Relaxed surfaces of BaCu6Ge2S8 (Pbcm)

Miller indices refer to the conventional cell with roughly a = 6.1 Å, b = 12.1 Å, c = 17.7 Å. A slab's termination, or an adsorbate's site, needn't be the most stable one. Unless it was free, the lattice is the bulk crystal's, which may come from another functional.

A (010) slab with H added as an adsorbate (4 Ba, 24 Cu, 8 Ge, 1 H and 32 S atoms), relaxed in r2SCAN with the first 37 atoms held:
69
Lattice="6.1085 0 0 0 17.4921 0 0 0 28.4181" pbc="T T F"
S 1.435 4.373 6.49
S 4.385 2.429 6.874
S 4.385 6.317 6.874
Cu 0.392 2.673 7.397
Ge 3.433 4.373 7.419
Cu 0.392 6.073 7.397
Cu 3.532 0.854 8.214
Cu 3.532 7.893 8.214
S 4.757 9.827 8.448
S 4.757 16.411 8.448
S 1.442 1.424 8.895
S 1.442 7.322 8.895
S 3.347 4.373 9.713
Cu 3.283 10.808 9.783
Ba 0.446 13.119 9.791
Cu 3.283 15.43 9.783
Ge 0.017 8.756 9.863
Ge 0.017 17.483 9.863
Ba 0.266 4.373 10.18
S 3.546 13.119 10.212
Cu 2.969 2.201 10.506
Cu 2.969 6.545 10.506
S 1.396 10.223 10.929
S 1.396 16.015 10.929
S 4.738 0.975 11.375
S 4.738 7.771 11.375
Cu 3.395 9.516 11.955
Cu 3.395 16.722 11.955
Ge 3.33 13.119 12.472
S 1.886 2.455 12.635
S 1.886 6.291 12.635
Cu 0.343 10.966 12.904
S 1.157 13.119 12.866
Cu 0.343 15.272 12.904
Cu 5.765 2.22 13.014
Cu 5.765 6.526 13.014
S 4.951 4.373 13.052
S 4.224 11.199 13.276
S 4.224 15.039 13.277
Ge 2.741 4.372 13.793
Cu 2.667 0.854 14.034
Cu 2.665 7.893 14.033
S 1.376 9.72 14.545
S 1.376 16.52 14.545
S 4.711 1.482 14.958
S 4.709 7.266 14.957
Cu 3.145 10.928 15.406
Cu 3.145 15.311 15.406
Ba 5.837 13.12 15.711
Ge 6.095 0.036 16.028
Ba 0.042 4.377 15.983
Ge 6.094 8.711 16.027
S 2.763 13.119 16.165
Cu 3.053 2.152 16.352
Cu 3.054 6.594 16.351
S 4.668 10.148 17.019
S 4.67 16.09 17.019
S 3.171 4.374 17.184
S 1.372 1.12 17.417
S 1.371 7.625 17.415
Cu 2.587 9.546 17.678
Cu 2.589 16.691 17.679
Ge 2.694 13.119 18.445
H 3.128 4.376 18.535
Cu 5.75 11.398 18.495
Cu 5.75 14.84 18.495
S 1.753 11.164 19.004
S 1.753 15.073 19.004
S 4.7 13.119 19.361

A (010) slab with H added as an adsorbate (4 Ba, 24 Cu, 8 Ge, 1 H and 32 S atoms, net moment 0.8 μB), relaxed in r2SCAN with the first 37 atoms held:
69
Lattice="6.1085 0 0 0 17.4921 0 0 0 28.4181" pbc="T T F"
S 1.435 4.373 6.49
S 4.385 2.429 6.874
S 4.385 6.317 6.874
Cu 0.392 2.673 7.397
Ge 3.433 4.373 7.419
Cu 0.392 6.073 7.397
Cu 3.532 0.854 8.214
Cu 3.532 7.893 8.214
S 4.757 9.827 8.448
S 4.757 16.411 8.448
S 1.442 1.424 8.895
S 1.442 7.322 8.895
S 3.347 4.373 9.713
Cu 3.283 10.808 9.783
Ba 0.446 13.119 9.791
Cu 3.283 15.43 9.783
Ge 0.017 8.756 9.863
Ge 0.017 17.483 9.863
Ba 0.266 4.373 10.18
S 3.546 13.119 10.212
Cu 2.969 2.201 10.506
Cu 2.969 6.545 10.506
S 1.396 10.223 10.929
S 1.396 16.015 10.929
S 4.738 0.975 11.375
S 4.738 7.771 11.375
Cu 3.395 9.516 11.955
Cu 3.395 16.722 11.955
Ge 3.33 13.119 12.472
S 1.886 2.455 12.635
S 1.886 6.291 12.635
Cu 0.343 10.966 12.904
S 1.157 13.119 12.866
Cu 0.343 15.272 12.904
Cu 5.765 2.22 13.014
Cu 5.765 6.526 13.014
S 4.951 4.373 13.052
S 4.222 11.205 13.271
S 4.225 15.039 13.273
Ge 2.772 4.372 13.474
Cu 2.761 0.79 13.981
Cu 2.62 7.922 14.094
S 1.38 16.536 14.523
S 1.357 9.742 14.551
S 4.667 7.373 14.872
S 4.729 1.521 15.022
Cu 3.115 10.964 15.401
Cu 3.145 15.322 15.395
S 2.506 4.386 15.683
Ba 5.815 13.105 15.695
Ge 0.005 0.049 16.037
Ge 6.059 8.729 16.02
Cu 2.78 2.162 16.127
S 2.737 13.141 16.169
Ba 5.579 4.641 16.309
Cu 3.198 6.855 16.643
S 4.649 10.198 16.994
S 4.711 16.055 16.991
S 1.294 7.658 17.444
S 1.406 1.025 17.475
H 4.095 6.175 17.742
Cu 2.61 9.492 17.654
Cu 2.63 16.617 17.691
Ge 2.703 13.099 18.447
Cu 5.785 11.38 18.488
Cu 5.789 14.828 18.493
S 1.777 11.134 18.995
S 1.779 15.042 19.051
S 4.724 13.105 19.338

A (010) slab with H added as an adsorbate (4 Ba, 24 Cu, 8 Ge, 1 H and 32 S atoms, net moment 0.9 μB), relaxed in r2SCAN with the first 37 atoms held:
69
Lattice="6.1085 0 0 0 17.4921 0 0 0 28.4181" pbc="T T F"
S 1.435 4.373 6.49
S 4.385 2.429 6.874
S 4.385 6.317 6.874
Cu 0.392 2.673 7.397
Ge 3.433 4.373 7.419
Cu 0.392 6.073 7.397
Cu 3.532 0.854 8.214
Cu 3.532 7.893 8.214
S 4.757 9.827 8.448
S 4.757 16.411 8.448
S 1.442 1.424 8.895
S 1.442 7.322 8.895
S 3.347 4.373 9.713
Cu 3.283 10.808 9.783
Ba 0.446 13.119 9.791
Cu 3.283 15.43 9.783
Ge 0.017 8.756 9.863
Ge 0.017 17.483 9.863
Ba 0.266 4.373 10.18
S 3.546 13.119 10.212
Cu 2.969 2.201 10.506
Cu 2.969 6.545 10.506
S 1.396 10.223 10.929
S 1.396 16.015 10.929
S 4.738 0.975 11.375
S 4.738 7.771 11.375
Cu 3.395 9.516 11.955
Cu 3.395 16.722 11.955
Ge 3.33 13.119 12.472
S 1.886 2.455 12.635
S 1.886 6.291 12.635
Cu 0.343 10.966 12.904
S 1.157 13.119 12.866
Cu 0.343 15.272 12.904
Cu 5.765 2.22 13.014
Cu 5.765 6.526 13.014
S 4.951 4.373 13.052
S 4.221 11.198 13.284
S 4.226 15.033 13.26
Ge 2.774 4.381 13.485
Cu 2.601 0.803 14.001
Cu 2.769 7.966 13.979
S 1.387 9.716 14.539
S 1.397 16.488 14.569
S 4.598 1.353 14.921
S 4.754 7.239 15.028
Cu 3.151 10.904 15.437
Cu 3.152 15.22 15.394
S 2.54 4.405 15.704
Ba 5.888 12.944 15.702
Ge 6.058 17.483 15.986
Cu 2.804 6.619 16.132
Ge 0.025 8.707 16.069
Ba 5.629 4.14 16.156
S 2.797 13.09 16.24
Cu 3.012 1.241 16.564
S 4.862 15.809 16.858
S 4.727 10.166 17.047
S 0.955 1.34 17.392
S 1.44 7.738 17.494
Cu 2.623 9.665 17.768
H 3.749 0.666 17.913
Cu 3.105 16.68 18.008
Cu 5.821 11.402 18.537
Ge 2.793 13.15 18.53
Cu 5.91 14.802 18.525
S 1.824 11.239 19.138
S 1.894 15.143 19.072
S 4.808 13.136 19.433

A (010) slab with H added as an adsorbate (4 Ba, 24 Cu, 8 Ge, 1 H and 32 S atoms, net moment 0.6 μB), relaxed in r2SCAN with the first 37 atoms held:
69
Lattice="6.1085 0 0 0 17.4921 0 0 0 28.4181" pbc="T T F"
S 1.435 4.373 6.49
S 4.385 2.429 6.874
S 4.385 6.317 6.874
Cu 0.392 2.673 7.397
Ge 3.433 4.373 7.419
Cu 0.392 6.073 7.397
Cu 3.532 0.854 8.214
Cu 3.532 7.893 8.214
S 4.757 9.827 8.448
S 4.757 16.411 8.448
S 1.442 1.424 8.895
S 1.442 7.322 8.895
S 3.347 4.373 9.713
Cu 3.283 10.808 9.783
Ba 0.446 13.119 9.791
Cu 3.283 15.43 9.783
Ge 0.017 8.756 9.863
Ge 0.017 17.483 9.863
Ba 0.266 4.373 10.18
S 3.546 13.119 10.212
Cu 2.969 2.201 10.506
Cu 2.969 6.545 10.506
S 1.396 10.223 10.929
S 1.396 16.015 10.929
S 4.738 0.975 11.375
S 4.738 7.771 11.375
Cu 3.395 9.516 11.955
Cu 3.395 16.722 11.955
Ge 3.33 13.119 12.472
S 1.886 2.455 12.635
S 1.886 6.291 12.635
Cu 0.343 10.966 12.904
S 1.157 13.119 12.866
Cu 0.343 15.272 12.904
Cu 5.765 2.22 13.014
Cu 5.765 6.526 13.014
S 4.951 4.373 13.052
S 4.225 11.162 13.325
S 4.197 15.093 13.327
Ge 2.771 4.377 13.465
Cu 2.663 0.754 13.931
Cu 2.806 7.936 13.938
S 1.459 9.688 14.517
S 1.327 16.513 14.577
S 4.658 1.449 14.952
S 4.752 7.247 15.028
Cu 3.087 15.321 15.437
Cu 3.123 10.957 15.456
Ba 5.753 13.236 15.607
S 2.604 4.379 15.755
Ge 6.034 0.029 16.048
Ge 0.066 8.726 16.041
Cu 2.814 2.034 16.136
Ba 5.694 4.265 16.088
Cu 2.894 6.639 16.181
S 2.664 13.115 16.307
S 4.745 10.257 17.032
S 4.594 16.105 17.055
Cu 3.009 8.987 17.246
S 1.259 1.171 17.457
S 1.378 7.589 17.539
Cu 2.534 16.776 17.691
H 2.272 10.632 18.614
Cu 5.609 11.514 18.599
Ge 2.633 13.352 18.556
Cu 5.657 14.884 18.56
S 1.65 15.239 19.097
S 1.553 11.484 19.408
S 4.597 13.223 19.53

A (010) slab with H added as an adsorbate (4 Ba, 24 Cu, 8 Ge, 1 H and 32 S atoms), relaxed in r2SCAN with the first 37 atoms held:
69
Lattice="6.1085 0 0 0 17.4921 0 0 0 28.4181" pbc="T T F"
S 1.435 4.373 6.49
S 4.385 2.429 6.874
S 4.385 6.317 6.874
Cu 0.392 2.673 7.397
Ge 3.433 4.373 7.419
Cu 0.392 6.073 7.397
Cu 3.532 0.854 8.214
Cu 3.532 7.893 8.214
S 4.757 9.827 8.448
S 4.757 16.411 8.448
S 1.442 1.424 8.895
S 1.442 7.322 8.895
S 3.347 4.373 9.713
Cu 3.283 10.808 9.783
Ba 0.446 13.119 9.791
Cu 3.283 15.43 9.783
Ge 0.017 8.756 9.863
Ge 0.017 17.483 9.863
Ba 0.266 4.373 10.18
S 3.546 13.119 10.212
Cu 2.969 2.201 10.506
Cu 2.969 6.545 10.506
S 1.396 10.223 10.929
S 1.396 16.015 10.929
S 4.738 0.975 11.375
S 4.738 7.771 11.375
Cu 3.395 9.516 11.955
Cu 3.395 16.722 11.955
Ge 3.33 13.119 12.472
S 1.886 2.455 12.635
S 1.886 6.291 12.635
Cu 0.343 10.966 12.904
S 1.157 13.119 12.866
Cu 0.343 15.272 12.904
Cu 5.765 2.22 13.014
Cu 5.765 6.526 13.014
S 4.951 4.373 13.052
S 4.252 15.034 13.229
S 4.227 11.187 13.252
Ge 2.77 4.383 13.447
Cu 2.401 0.704 13.982
Cu 2.697 7.988 13.953
S 1.366 9.729 14.557
S 1.289 16.431 14.671
S 4.496 1.508 14.963
S 4.705 7.283 14.998
Cu 3.122 15.253 15.254
Cu 3.198 10.925 15.354
S 2.45 4.485 15.681
Ba 6.072 13.649 15.785
Cu 2.508 2.194 16.004
Ba 5.548 4.323 16.143
Ge 6.075 8.76 16.073
S 2.961 13.1 16.143
Cu 2.814 6.773 16.153
Ge 5.201 0.724 16.946
S 4.621 10.17 17.034
S 4.367 16.16 17.103
Cu 2.107 16.614 17.138
S 1.202 1.202 17.503
S 1.318 7.691 17.504
Cu 2.529 9.629 17.655
H 4.394 1.579 17.961
Ge 2.541 13.14 18.387
Cu 5.509 11.54 18.533
Cu 5.34 14.875 18.635
S 1.417 15.057 18.667
S 1.544 11.218 18.879
S 4.414 13.133 19.564

A (010) slab (4 Ba, 24 Cu, 8 Ge and 32 S atoms), relaxed in r2SCAN with the first 37 atoms held:
68
Lattice="6.1085 0 0 0 17.4921 0 0 0 28.4181" pbc="T T F"
S 1.435 4.373 6.49
S 4.385 2.429 6.874
S 4.385 6.317 6.874
Cu 0.392 2.673 7.397
Ge 3.433 4.373 7.419
Cu 0.392 6.073 7.397
Cu 3.532 0.854 8.214
Cu 3.532 7.893 8.214
S 4.757 9.827 8.448
S 4.757 16.411 8.448
S 1.442 1.424 8.895
S 1.442 7.322 8.895
S 3.347 4.373 9.713
Cu 3.283 10.808 9.783
Ba 0.446 13.119 9.791
Cu 3.283 15.43 9.783
Ge 0.017 8.756 9.863
Ge 0.017 17.483 9.863
Ba 0.266 4.373 10.18
S 3.546 13.119 10.212
Cu 2.969 2.201 10.506
Cu 2.969 6.545 10.506
S 1.396 10.223 10.929
S 1.396 16.015 10.929
S 4.738 0.975 11.375
S 4.738 7.771 11.375
Cu 3.395 9.516 11.955
Cu 3.395 16.722 11.955
Ge 3.33 13.119 12.472
S 1.886 2.455 12.635
S 1.886 6.291 12.635
Cu 0.343 10.966 12.904
S 1.157 13.119 12.866
Cu 0.343 15.272 12.904
Cu 5.765 2.22 13.014
Cu 5.765 6.526 13.014
S 4.951 4.373 13.052
S 4.222 11.202 13.282
S 4.222 15.036 13.282
Ge 2.779 4.373 13.447
Cu 2.71 0.771 13.959
Cu 2.71 7.976 13.959
S 1.37 9.722 14.542
S 1.37 16.516 14.542
S 4.713 1.479 14.984
S 4.713 7.267 14.984
Cu 3.132 10.945 15.413
Cu 3.132 15.293 15.413
S 2.576 4.373 15.707
Ba 5.833 13.119 15.735
Ge 6.089 0.01 16.05
Cu 2.828 2.058 16.133
Ba 5.673 4.373 16.114
Cu 2.828 6.688 16.133
Ge 6.089 8.736 16.05
S 2.754 13.119 16.203
S 4.66 10.166 17.021
S 4.66 16.073 17.021
S 1.347 1.085 17.465
S 1.347 7.662 17.465
Cu 2.572 9.598 17.705
Cu 2.571 16.642 17.705
Cu 5.719 11.412 18.514
Ge 2.674 13.119 18.495
Cu 5.719 14.827 18.514
S 1.724 11.175 19.047
S 1.724 15.064 19.046
S 4.678 13.119 19.411

A (010) slab (4 Ba, 24 Cu, 8 Ge and 32 S atoms), relaxed in HSE06+D4 with the first 37 atoms held:
68
Lattice="6.1085 0 0 0 17.4921 0 0 0 28.4181" pbc="T T F"
S 1.435 4.373 6.49
S 4.385 2.429 6.874
S 4.385 6.317 6.874
Cu 0.392 2.673 7.397
Ge 3.433 4.373 7.419
Cu 0.392 6.073 7.397
Cu 3.532 0.854 8.214
Cu 3.532 7.893 8.214
S 4.757 9.827 8.448
S 4.757 16.411 8.448
S 1.442 1.424 8.895
S 1.442 7.322 8.895
S 3.347 4.373 9.713
Cu 3.283 10.808 9.783
Ba 0.446 13.119 9.791
Cu 3.283 15.43 9.783
Ge 0.017 8.756 9.863
Ge 0.017 17.483 9.863
Ba 0.266 4.373 10.18
S 3.546 13.119 10.212
Cu 2.969 2.201 10.506
Cu 2.969 6.545 10.506
S 1.396 10.223 10.929
S 1.396 16.015 10.929
S 4.738 0.975 11.375
S 4.738 7.771 11.375
Cu 3.395 9.516 11.955
Cu 3.395 16.722 11.955
Ge 3.33 13.119 12.472
S 1.886 2.455 12.635
S 1.886 6.291 12.635
Cu 0.343 10.966 12.904
S 1.157 13.119 12.866
Cu 0.343 15.272 12.904
Cu 5.765 2.22 13.014
Cu 5.765 6.526 13.014
S 4.951 4.373 13.052
S 4.213 11.232 13.26
S 4.213 15.006 13.26
Ge 2.777 4.373 13.407
Cu 2.735 0.776 13.97
Cu 2.735 7.97 13.97
S 1.34 9.681 14.522
S 1.34 16.557 14.522
S 4.717 1.503 14.993
S 4.717 7.243 14.993
Cu 3.095 10.958 15.364
Cu 3.095 15.28 15.364
S 2.556 4.373 15.65
Ba 5.759 13.119 15.729
Ge 6.074 0.027 16.01
Ge 6.074 8.719 16.01
Ba 5.666 4.373 16.073
S 2.677 13.119 16.143
Cu 2.809 2.068 16.161
Cu 2.809 6.678 16.161
S 4.67 10.158 16.925
S 4.67 16.08 16.925
S 1.273 1.097 17.447
S 1.273 7.649 17.447
Cu 2.583 9.556 17.675
Cu 2.583 16.682 17.675
Ge 2.672 13.119 18.421
Cu 5.746 11.364 18.458
Cu 5.746 14.874 18.458
S 1.76 11.186 19.005
S 1.76 15.053 19.005
S 4.686 13.119 19.275

A (010) slab with H added as an adsorbate (4 Ba, 24 Cu, 8 Ge, 1 H and 32 S atoms), relaxed in HSE06+D4 with the first 37 atoms held:
69
Lattice="6.1085 0 0 0 17.4921 0 0 0 28.4181" pbc="T T F"
S 1.435 4.373 6.49
S 4.385 2.429 6.874
S 4.385 6.317 6.874
Cu 0.392 2.673 7.397
Ge 3.433 4.373 7.419
Cu 0.392 6.073 7.397
Cu 3.532 0.854 8.214
Cu 3.532 7.893 8.214
S 4.757 9.827 8.448
S 4.757 16.411 8.448
S 1.442 1.424 8.895
S 1.442 7.322 8.895
S 3.347 4.373 9.713
Cu 3.283 10.808 9.783
Ba 0.446 13.119 9.791
Cu 3.283 15.43 9.783
Ge 0.017 8.756 9.863
Ge 0.017 17.483 9.863
Ba 0.266 4.373 10.18
S 3.546 13.119 10.212
Cu 2.969 2.201 10.506
Cu 2.969 6.545 10.506
S 1.396 10.223 10.929
S 1.396 16.015 10.929
S 4.738 0.975 11.375
S 4.738 7.771 11.375
Cu 3.395 9.516 11.955
Cu 3.395 16.722 11.955
Ge 3.33 13.119 12.472
S 1.886 2.455 12.635
S 1.886 6.291 12.635
Cu 0.343 10.966 12.904
S 1.157 13.119 12.866
Cu 0.343 15.272 12.904
Cu 5.765 2.22 13.014
Cu 5.765 6.526 13.014
S 4.951 4.373 13.052
S 4.212 11.23 13.262
S 4.212 15.008 13.263
Ge 2.725 4.373 13.751
Cu 2.677 0.855 14.043
Cu 2.679 7.889 14.043
S 1.347 9.691 14.531
S 1.346 16.546 14.532
S 4.721 1.5 14.971
S 4.724 7.245 14.972
Cu 3.109 10.943 15.368
Cu 3.107 15.293 15.371
Ba 5.752 13.12 15.675
Ge 6.081 0.042 15.992
Ba 0.03 4.372 15.954
Ge 6.083 8.704 15.993
S 2.672 13.118 16.128
Cu 3.04 2.132 16.374
Cu 3.041 6.612 16.374
S 4.681 10.15 16.936
S 4.678 16.089 16.937
S 3.155 4.372 17.151
S 1.302 1.121 17.401
S 1.305 7.626 17.402
Cu 2.608 9.516 17.654
Cu 2.605 16.724 17.655
Cu 5.793 11.354 18.442
Ge 2.693 13.119 18.387
Cu 5.792 14.885 18.443
H 3.115 4.373 18.499
S 1.799 11.174 18.987
S 1.799 15.065 18.987
S 4.719 13.119 19.222
